Relaxed structures from a DFT study of CCCCC adsorbed on Al-terminated θ-CuAl2(001)

They can include metastable forms and reference structures, such as a clean host or a free molecule. Learned potentials proposed many of the starting structures, and made any amorphous part.

A slab (Al64C5Cu24), relaxed in rev-vdW-DF2 with the first 48 atoms held:
93
Lattice="12.0884 0 0 0 12.0884 0 0 0 22.5" pbc="T T F"
Al 3.979 0.957 6
Al 10.023 0.957 6
Al 0.957 2.065 6
Al 7.001 2.065 6
Al 5.088 3.979 6
Al 11.132 3.979 6
Al 2.065 5.088 6
Al 8.11 5.088 6
Al 3.979 7.001 6
Al 10.023 7.001 6
Al 0.957 8.11 6
Al 7.001 8.11 6
Al 5.088 10.023 6
Al 11.132 10.023 6
Al 2.065 11.132 6
Al 8.11 11.132 6
Cu 0 0 7.218
Cu 6.044 0 7.218
Cu 3.022 3.022 7.218
Cu 9.066 3.022 7.218
Cu 0 6.044 7.218
Cu 6.044 6.044 7.218
Cu 3.022 9.066 7.218
Cu 9.066 9.066 7.218
Al 2.065 0.957 8.435
Al 8.11 0.957 8.435
Al 5.088 2.065 8.435
Al 11.132 2.065 8.435
Al 0.957 3.979 8.435
Al 7.001 3.979 8.435
Al 3.979 5.088 8.435
Al 10.023 5.088 8.435
Al 2.065 7.001 8.435
Al 8.11 7.001 8.435
Al 5.088 8.11 8.435
Al 11.132 8.11 8.435
Al 0.957 10.023 8.435
Al 7.001 10.023 8.435
Al 3.979 11.132 8.435
Al 10.023 11.132 8.435
Cu 0 0 9.653
Cu 6.044 0 9.653
Cu 3.022 3.022 9.653
Cu 9.066 3.022 9.653
Cu 0 6.044 9.653
Cu 6.044 6.044 9.653
Cu 3.022 9.066 9.653
Cu 9.066 9.066 9.653
Al 0.922 2.104 10.741
Al 5.148 9.964 10.738
Al 10.015 0.953 10.825
Al 6.979 2.065 10.779
Al 5.078 3.979 10.8
Al 11.113 3.981 10.828
Al 2.07 5.115 10.793
Al 3.963 7 10.793
Al 10.007 6.991 10.806
Al 0.96 8.079 10.846
Al 7.025 8.075 10.839
Al 11.149 9.988 10.809
Al 8.13 11.136 10.829
Al 2.145 11.226 10.766
Al 4.023 1.03 10.891
Al 8.081 5.078 10.897
Cu 0.018 0.004 12.127
Cu 3.059 3.096 12.137
Cu 12.072 6.033 12.094
Cu 3.034 9.076 12.076
Cu 6.052 12.083 12.11
Cu 9.001 3.037 12.163
Cu 6.002 5.967 12.193
Cu 9.117 9.062 12.168
Al 0.903 9.977 12.895
Al 4.031 11.066 13.004
Al 8.105 0.938 13.133
Al 1.902 1.183 13.126
Al 11.143 2.12 13.108
Al 6.616 3.61 13.088
Al 0.94 3.983 13.107
Al 9.99 5.117 13.125
Al 3.715 5.369 13.081
Al 8.107 6.976 13.15
Al 5.089 8.114 13.119
Al 6.964 9.963 13.092
Al 9.973 11.212 13.091
Al 10.984 7.887 13.342
Al 1.788 7.232 13.389
Al 4.704 1.671 13.557
C 3.325 0.368 14.414
C 0.436 8.569 14.441
C 1.039 9.567 15.078
C 2.609 11.541 15.052
C 1.801 10.577 15.389

A slab (Al64C5Cu24), relaxed in rev-vdW-DF2 with the first 48 atoms held:
93
Lattice="12.0884 0 0 0 12.0884 0 0 0 22.5" pbc="T T F"
Al 3.979 0.957 6
Al 10.023 0.957 6
Al 0.957 2.065 6
Al 7.001 2.065 6
Al 5.088 3.979 6
Al 11.132 3.979 6
Al 2.065 5.088 6
Al 8.11 5.088 6
Al 3.979 7.001 6
Al 10.023 7.001 6
Al 0.957 8.11 6
Al 7.001 8.11 6
Al 5.088 10.023 6
Al 11.132 10.023 6
Al 2.065 11.132 6
Al 8.11 11.132 6
Cu 0 0 7.218
Cu 6.044 0 7.218
Cu 3.022 3.022 7.218
Cu 9.066 3.022 7.218
Cu 0 6.044 7.218
Cu 6.044 6.044 7.218
Cu 3.022 9.066 7.218
Cu 9.066 9.066 7.218
Al 2.065 0.957 8.435
Al 8.11 0.957 8.435
Al 5.088 2.065 8.435
Al 11.132 2.065 8.435
Al 0.957 3.979 8.435
Al 7.001 3.979 8.435
Al 3.979 5.088 8.435
Al 10.023 5.088 8.435
Al 2.065 7.001 8.435
Al 8.11 7.001 8.435
Al 5.088 8.11 8.435
Al 11.132 8.11 8.435
Al 0.957 10.023 8.435
Al 7.001 10.023 8.435
Al 3.979 11.132 8.435
Al 10.023 11.132 8.435
Cu 0 0 9.653
Cu 6.044 0 9.653
Cu 3.022 3.022 9.653
Cu 9.066 3.022 9.653
Cu 0 6.044 9.653
Cu 6.044 6.044 9.653
Cu 3.022 9.066 9.653
Cu 9.066 9.066 9.653
Al 10.017 0.947 10.824
Al 3.963 0.953 10.819
Al 0.944 2.075 10.83
Al 6.979 2.075 10.814
Al 11.143 3.97 10.798
Al 2.044 5.111 10.796
Al 3.949 6.989 10.784
Al 9.972 6.964 10.83
Al 0.998 8.108 10.834
Al 7.013 8.091 10.795
Al 5.133 9.994 10.805
Al 11.177 10.014 10.791
Al 2.064 11.138 10.804
Al 8.13 11.132 10.822
Al 5.064 3.97 10.864
Al 8.081 5.093 10.861
Cu 9.05 3.032 12.117
Cu 5.966 5.999 12.133
Cu 12.057 6.073 12.12
Cu 9.091 9.044 12.143
Cu 3.079 9.106 12.062
Cu 6.058 12.069 12.12
Cu 3.002 3.081 12.158
Cu 0.012 12.06 12.161
Al 11.286 8.279 12.925
Al 2.11 0.977 13.112
Al 8.109 0.958 13.13
Al 5.082 2.05 13.132
Al 11.147 2.099 13.111
Al 6.925 3.898 13.117
Al 0.883 3.994 13.124
Al 9.986 5.067 13.117
Al 3.676 5.348 13.07
Al 5.061 8.091 13.126
Al 6.964 9.957 13.099
Al 3.996 11.181 13.088
Al 9.953 11.202 13.083
Al 7.819 7.144 13.253
Al 1.89 7.345 13.387
Al 1.331 10.32 13.37
C 0.674 8.777 14.415
C 8.966 6.114 14.511
C 11.784 8.259 15.149
C 9.831 6.811 15.175
C 10.797 7.575 15.632
